Relaxed surfaces of AsSb3Al4 (I-42m)

Miller indices refer to the conventional cell with roughly a = 6.0 Å, c = 12.1 Å. A slab's termination, or an adsorbate's site, needn't be the most stable one. Unless it was free, the lattice is the bulk crystal's, which may come from another functional.

A (110) slab (12 Al, 3 As and 9 Sb atoms), relaxed in r2SCAN+rVV10 with the first 8 atoms held:
24
Lattice="7.3844 0 0 -2.4519 6.9654 0 0 0 25.0637" pbc="T T F"
Sb 0 0 11.408
Al 0.118 2.672 11.408
As 2.466 3.483 11.408
Al 2.451 5.967 11.408
Al 3.648 2.646 13.426
Sb 3.692 0 13.541
Sb -1.226 3.483 13.541
Al -1.27 6.128 13.656
Sb 2.653 3.35 6.901
As -2.331 6.88 7.001
Al 0.341 2.256 7.616
Al 2.918 5.895 7.616
Al -1.298 6.148 9.113
Sb 3.66 0.026 9.275
Al 3.594 2.684 9.328
Sb 6.124 3.504 9.275
Sb 2.417 3.518 15.613
As 7.351 0.023 15.665
Al -0.065 2.527 15.773
Al 2.528 6.188 15.773
Al -0.924 5.883 17.188
Al 4.053 2.359 17.301
Sb -1.076 3.409 18.098
Sb 1.36 6.849 18.098

A (102) slab (20 Al, 5 As and 15 Sb atoms), relaxed in r2SCAN+rVV10:
40
Lattice="6.0352 0 0 0 17.0577 0 0 0 23.006" pbc="T T F"
Sb 3.075 14.931 6.942
Sb 3.063 2.065 6.965
Sb 3.156 6.477 6.953
As 3.066 10.648 7.146
Al 1.871 4.309 7.693
Al 1.871 8.629 7.751
Al 1.948 12.696 7.781
Al 1.719 17.018 7.819
Al 4.461 2.006 9.255
Al 4.305 10.679 9.271
Al 4.415 15.024 9.261
Sb 5.883 4.263 9.352
Al 4.281 6.396 9.39
Sb 5.883 8.531 9.418
Sb 5.885 12.811 9.354
As 5.887 17.031 9.394
Al 1.299 0.004 11.423
Sb 2.931 2.12 11.445
Al 1.475 4.353 11.463
As 2.912 6.394 11.503
Al 1.475 8.434 11.543
Sb 2.918 14.922 11.503
Sb 2.931 10.667 11.561
Al 1.299 12.783 11.583
Sb 5.883 4.256 13.588
Al 4.281 6.391 13.616
As 5.887 12.814 13.612
Al 4.305 2.108 13.735
Sb 5.883 8.524 13.654
Al 4.415 14.821 13.745
Sb 5.885 17.034 13.652
Al 4.461 10.781 13.751
Al 1.948 0.091 15.225
Al 1.719 12.827 15.187
Al 1.871 4.158 15.255
Al 1.871 8.478 15.313
As 3.066 2.139 15.86
Sb 3.063 10.722 16.041
Sb 3.156 6.31 16.053
Sb 3.075 14.914 16.064

A (211) slab (16 Al, 4 As and 12 Sb atoms), relaxed in r2SCAN+rVV10 with the first 13 atoms held:
32
Lattice="7.3844 0 0 -0.0144 11.2861 0 0 0 24.4632" pbc="T T F"
Al 6.1 3.149 10.197
Sb 7.37 9.672 10.432
Al 4.888 10.596 10.81
Sb 6.144 5.641 11.091
Al 3.634 6.46 11.301
As 4.918 1.611 11.749
Al 2.569 2.361 12.056
Sb 3.678 8.866 12.408
Al 1.168 9.597 12.83
Sb 2.452 4.835 13.066
Al 7.355 5.759 13.443
Sb 1.226 0.804 13.724
Al 6.1 1.622 13.935
Sb 5.993 6.486 7.072
Sb 5.226 3.717 7.616
Al 4.05 7.893 8.155
Sb 4.072 10.553 8.177
Al 2.915 4.232 8.653
As 2.313 6.521 9.155
Al 1.758 11.148 9.175
Al 7.3 7.185 9.33
Sb 1.279 2.411 9.675
As 7.334 8.093 14.342
Al 4.951 8.9 14.796
Sb 6.08 4.023 14.992
Al 3.667 4.941 15.58
Al 2.923 1.34 15.703
Sb 5.186 0.05 15.887
Al 1.462 7.063 15.979
Al 0.827 4.571 16.378
Sb 3.921 7.367 16.706
As 2.676 3.263 17.126

A (103) slab (16 Al, 4 As and 12 Sb atoms), relaxed in r2SCAN+rVV10 with the first 12 atoms held:
32
Lattice="6.0352 0 0 -3.0176 10.8752 0 0 0 27.2359" pbc="T T F"
Al -1.428 8.67 11.314
Sb 0 10.861 11.735
Al 1.428 2.041 12.247
Sb 3.018 4.167 12.571
Al 1.428 6.293 12.896
Sb 3.018 8.349 13.407
Al 1.59 10.539 13.829
As 0 1.655 14.243
Al 4.608 3.646 14.658
Sb 0 5.837 15.079
Al -1.59 7.892 15.591
Sb 0 10.018 15.915
As 3.226 0.702 7.517
Sb 2.985 5.168 8.086
Al -0.486 9.271 8.121
Al 2.08 2.667 8.435
Al 1.222 7.199 8.854
Sb 3.085 9.131 9.185
Al 4.57 0.444 9.535
Sb -0.027 2.592 10.073
Al 4.442 4.789 10.327
As -0.046 6.66 10.951
Al 1.435 1.22 16.227
Sb 3.074 3.284 16.862
Al 1.534 5.504 17.255
As 2.824 7.595 17.55
Al 1.352 9.599 18.119
Sb 0.229 0.583 18.558
Al 5.083 3.08 18.624
Al -1.342 7.41 19.069
Sb 0.188 5.261 19.605
Sb -0.663 9.815 20.012
